Relaxed structures from a DFT study of HfCp(NMe2)3 adsorbed on Si(100)-(2×1), with one Cl on each dimer atom

They can include metastable forms and reference structures, such as a clean host or a free molecule. Learned potentials proposed many of the starting structures, and made any amorphous part.

A slab (C11Cl8H39HfN3Si56), relaxed in r2SCAN+rVV10 with the first 32 atoms held:
118
Lattice="10.8715 0 0 0 10.8715 0 0 0 35" pbc="T T F"
H 0.805 0.805 5.004
H 6.24 0.804 5
H 1.913 1.913 5.004
H 7.35 1.914 5
H 3.523 3.523 5.004
H 8.958 3.522 5
H 4.63 4.63 5.004
H 10.068 4.632 5
H 0.804 6.24 5
H 6.241 6.241 5.004
H 7.348 7.348 5.004
H 1.914 7.35 5
H 3.522 8.958 5
H 8.959 8.959 5.004
H 4.632 10.068 5
H 10.066 10.066 5.004
Si 0 0 5.927
Si 5.436 0 5.927
Si 2.718 2.718 5.927
Si 8.154 2.718 5.927
Si 0 5.436 5.927
Si 5.436 5.436 5.927
Si 2.718 8.154 5.927
Si 8.154 8.154 5.927
Si 4.077 1.359 7.286
Si 9.513 1.359 7.286
Si 1.359 4.077 7.286
Si 6.795 4.077 7.286
Si 4.077 6.795 7.286
Si 9.513 6.795 7.286
Si 1.359 9.513 7.286
Si 6.795 9.513 7.286
Si 8.133 0.021 8.644
Si 5.458 2.696 8.642
Si 10.85 2.74 8.641
Si 8.175 5.415 8.644
Si 2.695 5.458 8.643
Si 0.021 8.133 8.644
Si 5.415 8.175 8.642
Si 2.74 10.849 8.642
Si 1.358 1.358 9.918
Si 4.078 4.078 9.92
Si 6.795 6.797 9.925
Si 9.513 9.512 9.927
Si 6.796 1.359 10.076
Si 9.515 4.079 10.076
Si 1.358 6.795 10.078
Si 4.077 9.509 10.076
Si 0.001 0.003 11.245
Si 2.718 2.716 11.236
Si 5.432 5.44 11.243
Si 8.155 8.152 11.251
Si 8.156 2.719 11.47
Si -0.001 5.437 11.476
Si 2.718 8.152 11.475
Si 5.438 10.869 11.469
Si 9.578 1.297 12.726
Si 4.01 1.42 12.713
Si 1.43 4.01 12.717
Si 6.732 4.146 12.715
Si 4.138 6.726 12.732
Si 9.447 6.858 12.736
Si 6.859 9.449 12.728
Si 1.295 9.58 12.723
Si 2.216 0.505 13.935
Si 0.51 2.216 13.929
Si 4.94 3.213 13.916
Si 3.224 4.92 13.943
Si 7.64 5.941 13.942
Si 5.933 7.654 13.938
Si 10.37 8.664 13.935
Si 8.658 10.371 13.938
Cl 5.482 2.675 15.832
Cl 2.706 0.032 15.88
Cl 0.039 2.729 15.87
Cl 2.723 5.357 15.889
Cl 8.107 5.442 15.887
Cl 0.006 8.192 15.873
Cl 5.426 8.152 15.873
Cl 8.177 10.862 15.88
H 10.721 5.54 17.227
H 5.013 5.651 17.642
H 3.625 2.224 17.972
H 9.588 3.581 18.159
H 1.055 6.393 18.194
C 0.139 5.802 18.255
H 5.026 4.059 18.401
H 3.413 7.35 18.404
H 1.082 1.583 18.48
C 4.89 5.121 18.597
H 10.217 6.451 18.659
C 3.181 2.143 18.953
N 0.326 4.619 19.069
C 1.837 1.801 19.221
C 9.963 3.871 19.154
N 3.599 5.388 19.193
H 5.709 5.458 19.253
C 3.438 6.824 19.372
H 9.167 4.468 19.626
H 10.087 2.962 19.744
H 2.515 7.057 19.909
Hf 2.11 4.216 19.984
H 4.272 7.249 19.951
C 3.831 2.369 20.193
H 4.863 2.659 20.327
C 1.65 1.833 20.622
H 0.729 1.631 21.15
C 2.886 2.18 21.224
H 10.599 5.431 21.66
N 1.802 5.182 21.762
H 3.858 5.116 22.193
H 3.065 2.29 22.283
C 0.548 5.567 22.365
C 2.911 5.388 22.669
H 0.56 6.625 22.671
H 2.988 6.442 22.974
H 0.325 4.978 23.269
H 2.812 4.791 23.59

A slab (C11Cl8H39HfN3Si56), relaxed in r2SCAN+rVV10 with the first 32 atoms held:
118
Lattice="10.8715 0 0 0 10.8715 0 0 0 35" pbc="T T F"
H 0.805 0.805 5.004
H 6.24 0.804 5
H 1.913 1.913 5.004
H 7.35 1.914 5
H 3.523 3.523 5.004
H 8.958 3.522 5
H 4.63 4.63 5.004
H 10.068 4.632 5
H 0.804 6.24 5
H 6.241 6.241 5.004
H 7.348 7.348 5.004
H 1.914 7.35 5
H 3.522 8.958 5
H 8.959 8.959 5.004
H 4.632 10.068 5
H 10.066 10.066 5.004
Si 0 0 5.927
Si 5.436 0 5.927
Si 2.718 2.718 5.927
Si 8.154 2.718 5.927
Si 0 5.436 5.927
Si 5.436 5.436 5.927
Si 2.718 8.154 5.927
Si 8.154 8.154 5.927
Si 4.077 1.359 7.286
Si 9.513 1.359 7.286
Si 1.359 4.077 7.286
Si 6.795 4.077 7.286
Si 4.077 6.795 7.286
Si 9.513 6.795 7.286
Si 1.359 9.513 7.286
Si 6.795 9.513 7.286
Si 8.133 0.022 8.643
Si 5.457 2.696 8.643
Si 10.85 2.74 8.643
Si 8.175 5.414 8.643
Si 2.696 5.458 8.642
Si 0.022 8.132 8.642
Si 5.414 8.176 8.643
Si 2.74 10.851 8.643
Si 1.359 1.36 9.923
Si 4.076 4.077 9.922
Si 6.794 6.794 9.922
Si 9.514 9.512 9.922
Si 6.795 1.359 10.076
Si 9.511 4.076 10.077
Si 1.359 6.794 10.076
Si 4.078 9.514 10.077
Si 0 0 11.244
Si 2.717 2.719 11.246
Si 5.435 5.435 11.243
Si 8.154 8.153 11.242
Si 5.437 0.002 11.474
Si 8.152 2.717 11.475
Si 0 5.435 11.472
Si 2.719 8.154 11.471
Si 9.577 1.292 12.725
Si 4.014 1.429 12.726
Si 1.421 4.011 12.727
Si 6.726 4.141 12.726
Si 4.144 6.733 12.722
Si 9.447 6.859 12.722
Si 6.863 9.448 12.722
Si 1.295 9.577 12.723
Si 2.216 0.505 13.931
Si 0.503 2.209 13.938
Si 4.926 3.229 13.944
Si 3.216 4.941 13.934
Si 7.649 5.938 13.932
Si 5.944 7.651 13.934
Si 10.371 8.654 13.934
Si 8.659 10.365 13.938
Cl 2.721 0.022 15.872
Cl 0.018 2.677 15.884
Cl 5.412 2.74 15.886
Cl 8.133 5.439 15.87
Cl 2.693 5.458 15.862
Cl 0.005 8.141 15.863
Cl 5.459 8.137 15.873
Cl 8.159 10.861 15.874
H 10.86 5.243 17.26
H 2.717 8.357 17.262
H 10.003 6.467 18.21
H 0.61 10.069 18.224
C 10.569 5.538 18.279
C 3.106 8.317 18.268
H 9.744 9.786 18.277
H 1.938 4.053 18.375
H 3.95 6.255 18.384
H 9.896 4.75 18.658
C 3.749 7.202 18.864
C 10.647 9.87 18.896
N 0.843 5.706 19.143
H 2.615 10.329 19.094
C 3.048 9.35 19.232
C 1.555 4.457 19.325
H 10.509 10.749 19.546
H 8.797 8.19 19.745
N 10.859 8.663 19.664
H 0.902 3.686 19.764
H 2.405 4.585 20.002
Hf 1.559 7.407 20.015
C 4.074 7.547 20.197
C 9.656 8.34 20.416
C 3.64 8.876 20.421
H 4.556 6.905 20.919
H 9.783 7.424 20.998
H 9.388 9.143 21.119
H 3.739 9.435 21.339
H 10.836 5.43 21.582
N 1.516 6.8 21.986
C 0.543 5.812 22.424
H 3.071 7.937 22.842
H 1.04 4.955 22.906
C 2.314 7.209 23.123
H 10.714 6.231 23.163
H 2.825 6.348 23.584
H 1.692 7.663 23.91

A slab (C11Cl8H39HfN3Si56), relaxed in r2SCAN+rVV10 with the first 32 atoms held:
118
Lattice="10.8715 0 0 0 10.8715 0 0 0 35" pbc="T T F"
H 0.805 0.805 5.004
H 6.24 0.804 5
H 1.913 1.913 5.004
H 7.35 1.914 5
H 3.523 3.523 5.004
H 8.958 3.522 5
H 4.63 4.63 5.004
H 10.068 4.632 5
H 0.804 6.24 5
H 6.241 6.241 5.004
H 7.348 7.348 5.004
H 1.914 7.35 5
H 3.522 8.958 5
H 8.959 8.959 5.004
H 4.632 10.068 5
H 10.066 10.066 5.004
Si 0 0 5.927
Si 5.436 0 5.927
Si 2.718 2.718 5.927
Si 8.154 2.718 5.927
Si 0 5.436 5.927
Si 5.436 5.436 5.927
Si 2.718 8.154 5.927
Si 8.154 8.154 5.927
Si 4.077 1.359 7.286
Si 9.513 1.359 7.286
Si 1.359 4.077 7.286
Si 6.795 4.077 7.286
Si 4.077 6.795 7.286
Si 9.513 6.795 7.286
Si 1.359 9.513 7.286
Si 6.795 9.513 7.286
Si 8.132 0.022 8.644
Si 5.458 2.696 8.643
Si 10.85 2.739 8.642
Si 8.177 5.414 8.642
Si 2.696 5.457 8.643
Si 0.021 8.133 8.644
Si 5.414 8.175 8.641
Si 2.739 10.85 8.643
Si 1.358 1.359 9.922
Si 4.076 4.075 9.923
Si 6.795 6.795 9.919
Si 9.513 9.514 9.925
Si 6.795 1.359 10.078
Si 9.514 4.076 10.076
Si 1.358 6.795 10.078
Si 4.077 9.511 10.075
Si 0 0.003 11.248
Si 2.716 2.717 11.245
Si 5.438 5.436 11.24
Si 8.151 8.153 11.243
Si 8.157 2.718 11.473
Si 0.001 5.434 11.474
Si 2.718 8.154 11.474
Si 5.434 10.87 11.472
Si 9.58 1.298 12.731
Si 4.007 1.419 12.722
Si 1.426 4.011 12.727
Si 6.731 4.142 12.72
Si 4.143 6.727 12.72
Si 9.443 6.857 12.721
Si 6.858 9.447 12.724
Si 1.297 9.581 12.727
Si 2.214 0.504 13.95
Si 0.506 2.218 13.945
Si 4.938 3.212 13.926
Si 3.231 4.927 13.933
Si 7.646 5.938 13.939
Si 5.936 7.649 13.934
Si 10.363 8.659 13.923
Si 8.655 10.37 13.936
Cl 2.695 0.002 15.887
Cl 0.026 2.734 15.882
Cl 5.445 2.689 15.852
Cl 2.775 5.418 15.882
Cl 8.136 5.442 15.878
Cl 5.425 8.152 15.867
Cl 10.839 8.152 15.864
Cl 8.171 10.852 15.879
H 2.516 7.865 17.264
H 0.493 5.831 17.729
H 2.932 3.268 17.779
H 4.966 4.761 17.937
H 10.16 4.669 18.284
H 9.798 6.404 18.333
C 2.584 8.156 18.301
C 10.595 5.66 18.49
H 4.745 7.851 18.747
C 2.677 3.552 18.811
H 0.494 8.745 18.807
H 1.589 3.562 18.9
C 4.677 4.827 18.996
C 3.765 8.153 19.084
C 1.524 8.627 19.111
N 3.237 4.841 19.17
H 5.138 5.724 19.415
H 3.064 2.752 19.463
H 5.127 3.963 19.508
N 0.279 5.726 19.824
Hf 2.191 6.382 20.049
C 3.433 8.608 20.377
C 2.047 8.898 20.397
H 9.703 4.466 20.703
C 10.143 5.467 20.828
H 9.314 6.19 20.768
H 4.115 8.704 21.208
H 1.481 9.255 21.244
H 2.249 4.042 21.61
H 10.575 5.53 21.826
N 2.433 6.101 22.054
C 2.44 4.703 22.46
H 3.407 4.413 22.898
H 2.614 8.003 22.929
H 1.665 4.506 23.215
C 2.637 6.95 23.204
H 3.603 6.746 23.692
H 1.858 6.785 23.963

A slab (C11Cl8H39HfN3Si56), relaxed in r2SCAN+rVV10 with the first 32 atoms held:
118
Lattice="10.8715 0 0 0 10.8715 0 0 0 35" pbc="T T F"
H 0.805 0.805 5.004
H 6.24 0.804 5
H 1.913 1.913 5.004
H 7.35 1.914 5
H 3.523 3.523 5.004
H 8.958 3.522 5
H 4.63 4.63 5.004
H 10.068 4.632 5
H 0.804 6.24 5
H 6.241 6.241 5.004
H 7.348 7.348 5.004
H 1.914 7.35 5
H 3.522 8.958 5
H 8.959 8.959 5.004
H 4.632 10.068 5
H 10.066 10.066 5.004
Si 0 0 5.927
Si 5.436 0 5.927
Si 2.718 2.718 5.927
Si 8.154 2.718 5.927
Si 0 5.436 5.927
Si 5.436 5.436 5.927
Si 2.718 8.154 5.927
Si 8.154 8.154 5.927
Si 4.077 1.359 7.286
Si 9.513 1.359 7.286
Si 1.359 4.077 7.286
Si 6.795 4.077 7.286
Si 4.077 6.795 7.286
Si 9.513 6.795 7.286
Si 1.359 9.513 7.286
Si 6.795 9.513 7.286
Si 8.131 0.022 8.644
Si 5.456 2.697 8.643
Si 10.851 2.74 8.644
Si 8.176 5.414 8.643
Si 2.696 5.457 8.645
Si 0.023 8.131 8.642
Si 5.414 8.176 8.643
Si 2.739 10.851 8.643
Si 1.36 1.361 9.926
Si 4.077 4.075 9.927
Si 6.795 6.795 9.921
Si 9.514 9.511 9.92
Si 6.793 1.362 10.078
Si 9.514 4.078 10.078
Si 1.358 6.795 10.079
Si 4.076 9.514 10.077
Si 5.438 5.437 11.245
Si 8.157 8.152 11.242
Si 0 10.87 11.242
Si 2.717 2.718 11.254
Si 5.433 0.004 11.474
Si 8.154 2.72 11.474
Si 0 5.436 11.478
Si 2.716 8.157 11.473
Si 9.578 1.291 12.72
Si 4.01 1.423 12.736
Si 1.424 4.014 12.735
Si 6.732 4.146 12.727
Si 4.139 6.731 12.72
Si 9.446 6.861 12.73
Si 6.864 9.452 12.714
Si 1.292 9.581 12.726
Si 2.209 0.503 13.948
Si 0.495 2.217 13.939
Si 4.934 3.228 13.934
Si 3.226 4.936 13.943
Si 7.644 5.947 13.944
Si 5.938 7.659 13.919
Si 10.368 8.658 13.94
Si 8.657 10.368 13.937
Cl 5.43 8.192 15.845
Cl 10.812 2.729 15.856
Cl 5.422 2.76 15.881
Cl 2.793 5.415 15.896
Cl 8.111 5.477 15.896
Cl 10.87 8.15 15.874
Cl 2.697 10.846 15.881
Cl 8.152 10.865 15.872
H 2.557 2.584 17.355
H 2.594 7.79 17.497
H 5.974 6.468 18.1
H 4.548 1.511 18.232
H 0.804 6.228 18.229
H 1.722 3.811 18.307
C 2.326 2.904 18.381
H 4.116 7.83 18.391
C 3.041 7.7 18.499
H 6.568 3.922 18.637
H 1.702 2.117 18.834
N 3.537 3.132 19.145
C 5.993 6.021 19.083
N 2.722 6.432 19.119
H 2.653 8.543 19.093
C 4.306 1.911 19.229
C 1.276 6.298 19.222
C 6.314 4.676 19.366
H 0.833 7.167 19.731
H 3.742 1.123 19.753
H 5.24 2.063 19.77
H 1 5.408 19.792
Hf 3.86 4.958 20.002
C 5.695 6.668 20.309
H 5.403 7.701 20.43
C 6.203 4.485 20.763
H 6.371 3.562 21.299
C 5.825 5.719 21.348
H 2.556 2.608 21.659
N 2.782 4.687 21.718
H 2.813 6.754 22.1
C 2.373 3.446 22.334
H 5.655 5.897 22.399
H 1.3 3.457 22.58
C 2.519 5.817 22.584
H 1.449 5.895 22.827
H 2.913 3.253 23.275
H 3.064 5.745 23.539

The free adsorbate (C11H23HfN3), relaxed in r2SCAN+rVV10:
38
C11H23HfN3
Hf 0.062 -0.322 -0.017
C 1.095 -2.411 -1.087
C 1.801 -2.172 0.118
C 0.903 -2.355 1.193
C -0.359 -2.709 0.651
C -0.235 -2.749 -0.756
H 1.497 -2.349 -2.086
H 2.837 -1.881 0.201
H 1.13 -2.237 2.242
H -1.256 -2.906 1.221
H -1.023 -2.973 -1.458
C 1.456 2.306 -0.521
N 1.506 0.884 -0.83
C 2.647 0.618 -1.678
H 2.38 2.639 -0.026
H 1.345 2.91 -1.435
H 0.619 2.535 0.14
H 2.727 -0.44 -1.919
H 2.579 1.172 -2.626
H 3.586 0.93 -1.196
C -1.555 1.112 2.286
N -0.301 0.636 1.748
C 0.778 0.8 2.699
H -2.35 1.002 1.548
H -1.849 0.564 3.194
H -1.493 2.176 2.563
H 0.609 0.229 3.626
H 1.73 0.469 2.272
H 0.901 1.855 2.987
C -2.895 -0.696 -0.999
N -1.678 0.085 -1.004
C -1.835 1.259 -1.841
H -3.155 -1.057 -2.006
H -2.809 -1.563 -0.342
H -3.749 -0.099 -0.644
H -0.917 1.848 -1.865
H -2.646 1.906 -1.475
H -2.083 0.985 -2.878
